Relaxed point defects in Zn2Ti3O8 (P63mc)

Each is one defect in a periodic cell, named by the atoms that it adds and removes. Nearby atoms may have rearranged, and its site needn't be the most stable one. Unless it was free, the lattice is the bulk crystal's, which may come from another functional.

Cu in place of one Ti atom (CuO128Ti47Zn32, atomic moments summing to 0.9 μB), loosely relaxed in r2SCAN:
208
Lattice="0 -10.2472 -9.3368 0 -10.2472 9.3368 -11.8325 0 -9.3368" pbc="T T T"
Ti -11.83 -11.913 -17.06
O -10.393 -11.082 -16.116
Zn -11.827 -6.836 -15.042
Zn -11.831 -13.661 -14.008
Zn -8.874 -8.534 -14.002
O -11.827 -15.548 -13.519
O -10.195 -12.719 -13.525
O -8.872 -10.425 -13.522
O -10.505 -7.597 -13.5
O -5.912 -10.25 -13.387
O -11.828 -10.228 -13.381
Ti -8.87 -13.705 -12.376
Ti -10.391 -11.086 -12.392
Ti -7.359 -11.082 -12.379
Ti -5.908 -8.583 -12.375
Ti -11.805 -8.572 -12.306
Ti -10.311 -5.99 -12.31
O -10.31 -14.54 -11.44
O -5.915 -11.916 -11.444
O -10.377 -9.431 -11.418
O -7.349 -9.419 -11.44
O -4.473 -9.422 -11.438
O -8.853 -6.795 -11.421
O -10.311 -4.299 -11.429
O -11.831 -17.077 -11.335
O -8.874 -11.956 -11.341
O -11.756 -6.876 -11.3
Zn -11.828 -13.659 -10.382
Zn -5.902 -13.669 -10.389
Zn -8.855 -8.549 -10.366
Zn -8.873 -11.958 -9.337
Zn -2.957 -11.956 -9.342
Zn -5.914 -6.834 -9.339
O -5.917 -15.192 -8.851
O -7.239 -12.901 -8.851
O -4.592 -12.898 -8.854
O -4.281 -7.778 -8.85
O -5.918 -4.943 -8.856
O -10.514 -2.655 -8.862
O -10.199 -18.021 -8.845
O -11.829 -15.19 -8.848
O -10.508 -12.899 -8.843
O -8.874 -10.072 -8.84
O -2.957 -10.07 -8.845
O -10.197 -7.777 -8.84
O -7.547 -7.776 -8.842
O -8.88 -15.371 -8.714
O -5.916 -10.245 -8.716
O 0.001 -10.238 -8.72
O -8.876 -5.125 -8.719
Ti -10.389 -19.659 -7.703
Ti -8.876 -17.035 -7.704
Ti -10.321 -14.535 -7.7
Ti -7.432 -14.536 -7.708
Ti -4.403 -14.535 -7.711
Ti -5.917 -11.912 -7.71
Ti -10.39 -9.414 -7.702
Ti -7.359 -9.417 -7.7
Ti -4.471 -9.413 -7.701
Ti -1.447 -9.414 -7.704
Ti -8.876 -6.79 -7.704
Ti -2.957 -6.787 -7.711
Ti -10.317 -4.287 -7.712
Ti -7.43 -4.289 -7.713
O -10.317 -16.201 -6.758
O -7.434 -16.203 -6.771
O -4.399 -16.203 -6.776
O -8.873 -13.707 -6.768
O -2.959 -13.705 -6.774
O -10.395 -11.079 -6.763
O -7.356 -11.081 -6.768
O -4.476 -11.08 -6.771
O -1.44 -11.087 -6.781
O -5.916 -8.584 -6.768
O -0.003 -8.584 -6.758
O -10.315 -5.951 -6.771
O -7.434 -5.951 -6.774
O -4.4 -5.952 -6.782
O -8.874 -3.456 -6.779
O -8.874 -18.786 -6.667
O -5.916 -13.663 -6.671
O -8.874 -8.54 -6.664
O -2.955 -8.536 -6.662
O -5.915 -3.412 -6.678
Zn -5.913 -17.083 -5.718
Zn -8.878 -11.96 -5.71
Zn -2.954 -11.951 -5.716
Zn -11.829 -6.833 -5.711
Zn -5.915 -6.829 -5.719
Zn -8.869 -1.708 -5.72
Zn -5.913 -13.654 -4.667
Zn -8.875 -8.543 -4.66
Zn -5.911 -3.415 -4.674
Zn -2.953 -8.505 -4.645
O -7.234 -17.844 -4.185
O -4.589 -17.841 -4.184
O -5.913 -15.547 -4.185
O -10.211 -12.733 -4.178
O -7.554 -12.721 -4.183
O -4.278 -12.709 -4.186
O -1.632 -12.711 -4.188
O -8.881 -10.434 -4.18
O -2.953 -10.406 -4.183
O -10.507 -7.597 -4.178
O -7.243 -7.595 -4.177
O -4.613 -7.606 -4.2
O -1.319 -7.562 -4.181
O -5.914 -5.305 -4.19
O -0.027 -5.324 -4.181
O -7.548 -2.473 -4.186
O -4.276 -2.472 -4.193
O -2.953 -15.367 -4.053
O -2.997 -5.103 -4.115
O -8.886 -15.382 -4.042
O -11.829 -10.248 -4.045
O -5.917 -10.248 -4.049
O -8.868 -5.123 -4.049
Ti -7.425 -16.2 -3.055
Ti -1.439 -11.07 -3.051
Ti -4.366 -5.963 -3.061
Cu -1.469 -5.984 -3.108
Ti -2.944 -3.49 -3.063
Ti -4.397 -16.203 -3.042
Ti -1.509 -16.201 -3.04
Ti -8.88 -13.714 -3.046
Ti -2.954 -13.699 -3.042
Ti -10.392 -11.09 -3.033
Ti -7.362 -11.084 -3.037
Ti -4.469 -11.073 -3.04
Ti -5.92 -8.58 -3.041
Ti -10.312 -5.96 -3.036
Ti -7.418 -5.955 -3.039
Ti -4.468 -0.845 -3.038
O -2.908 -6.784 -2.155
O -1.496 -4.34 -2.157
O -2.955 -17.031 -2.106
O -7.432 -14.541 -2.112
O -4.395 -14.535 -2.109
O -1.515 -14.534 -2.106
O -5.912 -11.909 -2.107
O 0.001 -11.913 -2.116
O -10.395 -9.424 -2.098
O -7.361 -9.42 -2.103
O -4.469 -9.406 -2.106
O -1.435 -9.417 -2.092
O -8.868 -6.785 -2.102
O -7.429 -4.292 -2.104
O -4.39 -4.3 -2.116
O -5.91 -17.078 -2.006
O -8.876 -11.962 -2.001
O -2.954 -11.951 -2.007
O -5.899 -6.833 -2.008
O -2.949 -1.724 -2.007
Zn -5.915 -13.661 -1.052
Zn -2.943 -8.507 -1.064
Zn -0.022 -3.451 -1.063
Zn -2.957 -18.784 -1.046
Zn -8.875 -8.536 -1.046
Zn 0 -17.079 0.005
Zn -8.876 -11.958 0
Zn -2.951 -11.952 -0.005
Zn -5.916 -6.832 -0.006
Zn -0.007 -6.83 0.015
O -1.634 -18.026 0.487
O -7.239 -12.897 0.48
O -4.591 -12.894 0.478
O -1.32 -12.896 0.487
O -8.877 -10.067 0.489
O -2.955 -10.061 0.476
O -7.554 -7.77 0.485
O -4.273 -7.769 0.463
O -1.638 -7.774 0.486
O -0.002 -4.943 0.489
O -1.323 -2.66 0.465
O -2.957 -15.37 0.612
O -5.919 -10.244 0.607
O 0.001 -10.249 0.621
O -2.96 -5.121 0.618
Ti -4.4 -14.535 1.618
Ti -1.513 -14.538 1.63
Ti -5.915 -11.911 1.62
Ti -0.001 -11.914 1.636
Ti -7.359 -9.412 1.624
Ti -4.47 -9.414 1.613
Ti -1.444 -9.413 1.623
Ti -2.959 -6.786 1.628
Ti -1.518 -4.29 1.631
O -1.517 -16.203 2.556
O -2.961 -13.706 2.556
O -7.353 -11.075 2.562
O -4.474 -11.074 2.553
O -1.444 -11.075 2.562
O -5.911 -8.58 2.552
O -0.004 -8.582 2.566
O -1.518 -5.955 2.563
O -0.002 -13.664 2.678
O -2.963 -8.537 2.66
O -0.003 -3.41 2.661
Zn -2.958 -11.955 3.618
Zn -0.026 -13.683 4.698
Zn -2.953 -8.536 4.665
O -1.636 -12.695 5.138
O -2.959 -10.423 5.159
O -1.32 -7.594 5.155
Ti -1.448 -11.082 6.297
Ti 0 -8.582 6.303
O -0.007 -11.928 7.232
O -1.44 -9.415 7.236

La in place of one Ti atom (LaO48Ti17Zn12, charge -1), loosely relaxed in r2SCAN:
78
Lattice="-8.8744 -5.1236 0 0 -10.2472 0 -5.9162 0 9.3368" pbc="T T T"
Zn -2.794 -1.794 0.188
O -2.976 -10.102 0.414
O -4.566 -2.619 0.402
O -7.255 -12.933 0.539
O -8.834 -10.128 0.494
O -7.489 -7.792 0.495
O -1.609 -7.789 0.477
O -4.264 -7.749 0.541
O -5.894 -4.966 0.464
O -1.187 -2.734 0.473
O -5.88 -10.279 0.568
O -2.909 -5.162 0.598
O -8.825 -5.137 0.609
Ti -4.362 -4.299 1.529
Ti -5.916 -11.934 1.647
Ti -7.337 -9.443 1.58
Ti -4.445 -9.418 1.635
Ti -1.407 -9.429 1.577
Ti -8.796 -6.819 1.628
Ti -1.45 -4.34 1.641
Ti -2.96 -6.807 1.664
Ti -7.418 -4.275 1.671
O -4.45 -11.095 2.534
O -5.887 -8.627 2.544
O -10.309 -5.998 2.475
O -2.921 -3.444 2.471
O -8.883 -13.741 2.573
O -10.373 -11.098 2.593
O -7.317 -11.093 2.561
O -2.928 -8.567 2.649
O -7.4 -5.971 2.568
O -4.364 -5.92 2.553
O -5.864 -3.431 2.629
O -8.833 -8.577 2.663
Zn -5.908 -6.865 3.597
Zn -2.931 -1.699 3.598
Zn -8.946 -11.914 3.748
Zn -5.895 -3.424 4.646
Zn -11.82 -13.577 4.699
Zn -8.946 -8.591 4.701
O -4.297 -2.415 5.049
O -7.297 -7.625 5.097
O -4.648 -7.594 5.074
O -10.539 -7.548 5.077
O -5.974 -5.313 5.058
O -11.832 -5.241 5.092
O -7.528 -2.487 5.081
O -10.168 -12.763 5.234
O -8.818 -10.432 5.231
O -5.946 -10.217 5.223
O -8.914 -5.113 5.224
O -11.866 -10.227 5.403
Ti -7.348 -11.095 6.244
Ti -11.894 -8.53 6.217
Ti -7.491 -5.97 6.222
Ti -4.483 -5.91 6.224
Ti -8.838 -3.455 6.232
Ti -4.499 -0.786 6.215
Ti -5.985 -8.56 6.254
Ti -10.374 -5.891 6.265
La -10.432 -11.066 7.249
O -13.353 -9.365 7.191
O -7.39 -9.433 7.233
O -4.567 -9.414 7.195
O -8.927 -6.71 7.202
O -7.39 -4.371 7.173
O -10.316 -4.249 7.231
O -5.825 -1.669 7.17
O -6.083 -6.857 7.283
O -11.893 -6.677 7.281
O -12.385 -12.064 7.39
O -10.532 -8.869 7.391
O -8.455 -12.193 7.473
Zn -5.959 -3.395 8.208
Zn -11.946 -13.813 8.273
Zn -8.799 -8.373 8.277
Zn -11.799 -6.86 9.238
Zn -5.882 -6.861 9.24

La in place of one Ti atom (LaO48Ti17Zn12, charge +1), loosely relaxed in r2SCAN:
78
Lattice="-8.8744 -5.1236 0 0 -10.2472 0 -5.9162 0 9.3368" pbc="T T T"
Zn -2.774 -1.889 0.319
O -4.246 -7.847 0.437
O -7.234 -12.942 0.541
O -8.805 -10.154 0.481
O -3.011 -10.168 0.451
O -7.46 -7.841 0.48
O -1.573 -7.8 0.481
O -5.883 -4.995 0.452
O -1.149 -2.796 0.454
O -4.6 -2.61 0.454
O -5.891 -10.316 0.625
O -8.818 -5.175 0.567
O -2.917 -5.191 0.587
Ti -1.411 -9.48 1.529
Ti -7.353 -9.478 1.617
Ti -8.776 -6.85 1.564
Ti -2.933 -6.833 1.633
Ti -4.371 -4.352 1.553
Ti -1.455 -4.367 1.609
Ti -7.414 -4.325 1.63
Ti -5.937 -11.986 1.74
Ti -4.441 -9.415 1.725
O -10.296 -6.033 2.422
O -2.92 -3.458 2.446
O -7.404 -6.006 2.542
O -4.37 -5.982 2.517
O -8.878 -13.814 2.55
O -10.364 -11.134 2.574
O -7.357 -11.122 2.611
O -4.484 -11.103 2.603
O -5.897 -8.635 2.563
O -2.923 -8.585 2.635
O -8.83 -8.616 2.654
O -5.896 -3.476 2.657
Zn -2.935 -1.66 3.529
Zn -8.951 -12.102 3.618
Zn -5.934 -6.855 3.591
Zn -8.93 -8.434 4.6
Zn -11.822 -13.573 4.69
Zn -6.084 -3.352 4.668
O -4.666 -7.617 5.028
O -10.564 -7.446 4.951
O -10.159 -12.748 5.119
O -7.29 -7.597 5.116
O -5.96 -5.253 5.071
O -11.903 -5.237 5.097
O -4.381 -2.477 5.054
O -7.622 -12.489 5.152
O -11.937 -10.215 5.183
O -8.909 -5.044 5.248
O -6.028 -10.255 5.319
O -9.304 -9.965 5.84
Ti -11.932 -8.556 5.944
Ti -4.408 -5.981 6.094
Ti -6.036 -8.551 6.236
Ti -10.328 -5.918 6.225
Ti -4.468 -0.738 6.212
Ti -7.433 -5.821 6.263
Ti -9.008 -3.357 6.279
Ti -7.326 -11.143 6.565
O -9.978 -9.016 6.796
O -7.352 -4.228 7.144
O -13.046 -9.442 7.242
O -4.562 -9.448 7.195
O -11.834 -6.834 7.216
O -8.91 -6.634 7.213
O -10.382 -4.25 7.209
O -12.312 -12.156 7.251
O -6.038 -6.803 7.258
O -5.853 -1.683 7.28
O -7.286 -9.399 7.372
O -8.65 -12.135 7.566
La -10.663 -10.913 7.88
Zn -5.785 -3.508 8.21
Zn -11.969 -13.845 8.278
Zn -8.683 -8.265 8.268
Zn -11.783 -6.882 9.195
Zn -5.842 -6.881 9.205

La in place of one Ti atom (LaO48Ti17Zn12, charge +3, atomic moments summing to 1.7 μB), loosely relaxed in r2SCAN:
78
Lattice="-8.8744 -5.1236 0 0 -10.2472 0 -5.9162 0 9.3368" pbc="T T T"
O -8.83 -10.142 0.436
O -7.504 -7.876 0.415
O -1.636 -7.835 0.449
O -1.225 -2.781 0.432
Zn -2.823 -1.844 0.405
O -7.241 -12.931 0.539
O -3.078 -10.15 0.507
O -8.861 -5.153 0.541
O -5.9 -4.973 0.465
O -4.618 -2.581 0.525
O -4.311 -7.81 0.575
O -2.966 -5.182 0.587
O -5.921 -10.308 0.691
Ti -8.816 -6.83 1.48
Ti -7.381 -9.473 1.649
Ti -1.463 -9.495 1.55
Ti -2.988 -6.832 1.636
Ti -1.491 -4.389 1.586
Ti -7.439 -4.326 1.631
Ti -4.383 -4.319 1.576
Ti -5.952 -11.989 1.806
Ti -4.475 -9.397 1.81
O -10.324 -6.062 2.426
O -8.91 -13.835 2.541
O -10.362 -11.147 2.527
O -7.434 -6.029 2.499
O -2.919 -3.478 2.491
O -7.411 -11.119 2.624
O -8.87 -8.582 2.602
O -5.972 -8.62 2.603
O -4.357 -5.93 2.586
O -4.524 -11.094 2.683
O -2.929 -8.579 2.666
O -5.931 -3.48 2.692
Zn -8.898 -12.151 3.545
Zn -5.921 -6.799 3.555
Zn -2.962 -1.712 3.565
Zn -8.911 -8.065 4.444
Zn -11.811 -13.539 4.695
Zn -5.939 -3.386 4.71
O -9.286 -10.157 4.931
O -10.121 -12.755 5.045
O -4.689 -7.65 4.994
O -10.572 -7.447 5.043
O -7.27 -7.527 5.091
O -5.902 -5.28 5.108
O -11.857 -5.194 5.131
O -4.3 -2.447 5.136
O -7.564 -12.577 5.161
O -10.494 -10.369 5.168
O -6.036 -10.323 5.246
O -8.914 -5.018 5.237
Ti -4.453 -0.711 6.12
Ti -6.148 -8.681 6.165
Ti -7.454 -5.781 6.218
Ti -11.761 -8.293 6.316
Ti -4.583 -6.244 6.272
Ti -10.291 -5.798 6.291
Ti -8.99 -3.298 6.293
Ti -7.249 -11.291 6.549
O -12.789 -9.724 6.922
O -12.163 -12.307 7.12
O -7.527 -9.472 7.133
O -7.357 -4.208 7.139
O -4.693 -9.434 7.176
O -8.871 -6.6 7.203
O -10.311 -8.822 7.26
O -6.025 -6.863 7.288
O -11.878 -6.682 7.305
O -10.35 -4.207 7.253
O -5.788 -1.732 7.292
O -8.711 -12.055 7.493
La -10.742 -10.862 8.033
Zn -12.054 -13.899 8.288
Zn -8.743 -8.267 8.267
Zn -5.921 -3.491 8.293
Zn -11.814 -6.864 9.316
Zn -5.903 -6.908 9.308

La in place of one Ti atom (LaO48Ti17Zn12, atomic moments summing to 0.9 μB), loosely relaxed in r2SCAN:
78
Lattice="-8.8744 -5.1236 0 0 -10.2472 0 -5.9162 0 9.3368" pbc="T T T"
Zn -2.79 -1.8 0.263
O -2.985 -10.103 0.419
O -4.574 -2.613 0.408
O -7.261 -12.934 0.548
O -8.831 -10.128 0.494
O -7.484 -7.792 0.503
O -1.61 -7.793 0.473
O -4.267 -7.747 0.547
O -5.895 -4.963 0.467
O -1.176 -2.739 0.48
O -5.882 -10.282 0.575
O -2.913 -5.163 0.6
O -8.827 -5.131 0.614
Ti -4.364 -4.3 1.532
Ti -7.338 -9.438 1.594
Ti -4.451 -9.417 1.641
Ti -1.41 -9.421 1.573
Ti -8.8 -6.811 1.633
Ti -1.452 -4.348 1.64
Ti -5.923 -11.934 1.653
Ti -2.97 -6.803 1.671
Ti -7.422 -4.275 1.679
O -4.46 -11.095 2.541
O -10.317 -5.997 2.471
O -2.92 -3.44 2.468
O -8.89 -13.731 2.589
O -10.368 -11.104 2.601
O -7.33 -11.096 2.578
O -5.89 -8.629 2.555
O -7.402 -5.968 2.575
O -4.365 -5.917 2.563
O -5.87 -3.431 2.636
O -8.833 -8.585 2.67
O -2.925 -8.561 2.655
Zn -5.912 -6.864 3.588
Zn -2.941 -1.698 3.583
Zn -8.914 -11.932 3.728
Zn -5.895 -3.425 4.643
Zn -11.81 -13.553 4.679
Zn -8.954 -8.621 4.686
O -7.317 -7.635 5.082
O -4.654 -7.605 5.07
O -10.529 -7.536 5.069
O -5.972 -5.313 5.068
O -11.834 -5.217 5.075
O -7.536 -2.484 5.103
O -4.294 -2.418 5.058
O -5.958 -10.247 5.228
O -8.898 -5.088 5.227
O -10.16 -12.704 5.26
O -8.869 -10.476 5.254
O -11.846 -10.24 5.43
Ti -5.976 -8.577 6.227
Ti -11.884 -8.542 6.219
Ti -7.48 -5.987 6.205
Ti -10.356 -5.9 6.216
Ti -4.473 -5.917 6.228
Ti -4.474 -0.789 6.199
Ti -7.307 -11.146 6.306
Ti -8.784 -3.47 6.312
O -13.335 -9.375 7.197
O -7.454 -9.443 7.179
O -4.594 -9.42 7.196
O -8.937 -6.684 7.2
O -7.376 -4.378 7.195
O -10.341 -4.187 7.177
O -5.815 -1.677 7.187
O -6.095 -6.879 7.274
O -11.879 -6.656 7.269
O -12.394 -12.082 7.393
La -10.451 -11.051 7.383
O -10.517 -8.854 7.39
O -8.451 -12.197 7.511
Zn -5.918 -3.416 8.248
Zn -11.976 -13.827 8.284
Zn -8.804 -8.341 8.288
Zn -11.799 -6.857 9.232
Zn -5.884 -6.861 9.238

La in place of one Ti atom (LaO48Ti17Zn12, charge +2, atomic moments summing to 0.9 μB), loosely relaxed in r2SCAN:
78
Lattice="-8.8744 -5.1236 0 0 -10.2472 0 -5.9162 0 9.3368" pbc="T T T"
Zn -2.766 -1.869 0.303
O -4.246 -7.867 0.435
O -5.881 -4.985 0.441
O -1.151 -2.793 0.42
O -7.214 -12.917 0.548
O -8.791 -10.154 0.479
O -3.021 -10.153 0.468
O -7.442 -7.851 0.468
O -1.563 -7.794 0.494
O -8.824 -5.145 0.543
O -4.599 -2.571 0.471
O -2.918 -5.191 0.572
O -5.9 -10.313 0.68
Ti -8.765 -6.834 1.479
Ti -4.363 -4.339 1.545
Ti -1.417 -9.488 1.566
Ti -2.924 -6.819 1.639
Ti -1.464 -4.356 1.578
Ti -7.414 -4.323 1.618
Ti -7.365 -9.473 1.653
Ti -5.94 -11.989 1.799
Ti -4.444 -9.393 1.776
O -10.279 -6.041 2.417
O -2.915 -3.447 2.433
O -7.411 -6.004 2.514
O -4.374 -5.971 2.51
O -8.873 -13.818 2.557
O -10.365 -11.118 2.565
O -4.486 -11.086 2.638
O -8.843 -8.589 2.62
O -5.909 -8.615 2.586
O -7.369 -11.118 2.652
O -2.912 -8.57 2.657
O -5.896 -3.489 2.667
Zn -2.921 -1.644 3.503
Zn -8.942 -12.101 3.606
Zn -5.94 -6.822 3.577
Zn -8.923 -8.233 4.498
Zn -11.798 -13.552 4.715
Zn -6.098 -3.387 4.664
O -10.598 -7.443 4.95
O -4.676 -7.64 5.019
O -10.131 -12.725 5.115
O -11.937 -10.208 5.116
O -7.272 -7.578 5.103
O -5.951 -5.267 5.098
O -11.886 -5.222 5.122
O -4.413 -2.474 5.057
O -7.607 -12.522 5.185
O -6.015 -10.3 5.327
O -8.903 -5.055 5.282
O -9.28 -9.815 5.78
Ti -11.972 -8.553 5.889
Ti -4.373 -6.003 6.056
Ti -6.041 -8.583 6.203
Ti -4.438 -0.73 6.222
Ti -10.325 -5.915 6.256
Ti -7.419 -5.835 6.303
Ti -9.015 -3.348 6.297
Ti -7.273 -11.22 6.592
O -9.97 -9.103 6.722
O -12.23 -12.183 7.184
O -4.587 -9.442 7.214
O -11.833 -6.852 7.208
O -8.914 -6.718 7.209
O -10.38 -4.266 7.228
O -7.352 -4.241 7.178
O -12.975 -9.494 7.255
O -7.367 -9.423 7.303
O -6.008 -6.839 7.255
O -5.811 -1.718 7.311
O -8.712 -12.077 7.547
La -10.752 -10.886 8.028
Zn -5.745 -3.564 8.213
Zn -11.98 -13.844 8.285
Zn -8.652 -8.299 8.329
Zn -14.707 -12.01 9.209
Zn -11.766 -6.88 9.197
